Trigonal BiAsS3 from first principles

This crystal was modelled from BiAsSe3 (R3m; itself a constructed crystal) by replacing Se by S.

Method
HSE06+D3: hybrid DFT (VASP), gave the structure
r2SCAN+D3(BJ): meta-GGA DFT (our DFT code), relaxed for itself
RPA@r2SCAN: random-phase approximation (VASP), at the HSE06+D3 geometry

Computing times, on virtual CPUs of a shared AMD EPYC server
Method | k-points | One run
HSE06+D3 (VASP) | 4×4×4 | not given
r2SCAN+D3(BJ) (our DFT code) | 7×7×7 | 46 s on 1 CPU
r2SCAN+D4 (VASP) | 7×7×7 | not given
MGGAC (VASP) | 7×7×7 | not given
HISS+SOC (our DFT code) | 4×4×4 | 2.4 min on 2 CPUs
RPA@r2SCAN (VASP) | n/a | not given
One run is the wall time to compute the 5-atom cell from scratch, at fixed geometry with those k-points, plus any analysis of its bands, orbitals and charges, which differs between methods. Semilocal runs correct the energies, forces and stresses of HSE06+D3 (VASP) for a coarse k-mesh, and a single run's time leaves them out. The RPA's time for a cell covers about twenty starts of its program, on the primitive cell and several k-meshes, which count as one run.

A machine-learned potential finds that this structure, once disturbed, distorts and gains at least 20 meV per atom. Spin-orbit coupling is left out of the properties listed below, though the crystal holds Bi. The formation energy's elemental references include the S8 molecule. The RPA's numerical error is about 5 meV per atom in a crystal with a clear gap and 15 in one without, or at times three times that, so it doesn't resolve smaller differences. HSE06+D3 (VASP): In tests on layered crystals, this functional mostly had a layer's own lattice within 1%, but put the layers 2 to 3% too far apart. The HSE06+D3 k-mesh is coarse, which can put its gap about 0.05 eV off.

Structure
{"space_group": "R3m (No. 160, hexagonal axes)", "abc_angstrom": [3.787, 3.787, 27.998], "angles": [90, 90, 120], "sites": [["As", "3a", 0, 0, 0.7912], ["S", "3a", 0, 0, 0.609], ["S", "3a", 0, 0, 0.4004], ["S", "3a", 0, 0, 0.1687], ["Bi", "3a", 0, 0, 0.9975]]}

Properties
Method | Band gap (eV) | Formation energy (eV/atom) | Volume per atom (Å³) | Harmonic-mean electron mass (m_e)
HSE06+D3 | 1.34 | n/a | 23.19 | n/a
r2SCAN+D3(BJ) | 0.97 | −0.264 | 23.07 | 0.335
RPA@r2SCAN | n/a | −0.255 | n/a | n/a

In HSE06+D3 the valence edge is mainly S p; the conduction edge is mainly As p and S s. Local-orbital LDA in the program SIESTA disagrees on the band gap, giving 0.38 eV. LDA in the program VASP disagrees on the band gap, giving 0.47 eV.

Stability
At 0 K, rVV10 in our DFT code finds it unstable, with imaginary vibration at the zone centre (down to 42i cm⁻¹).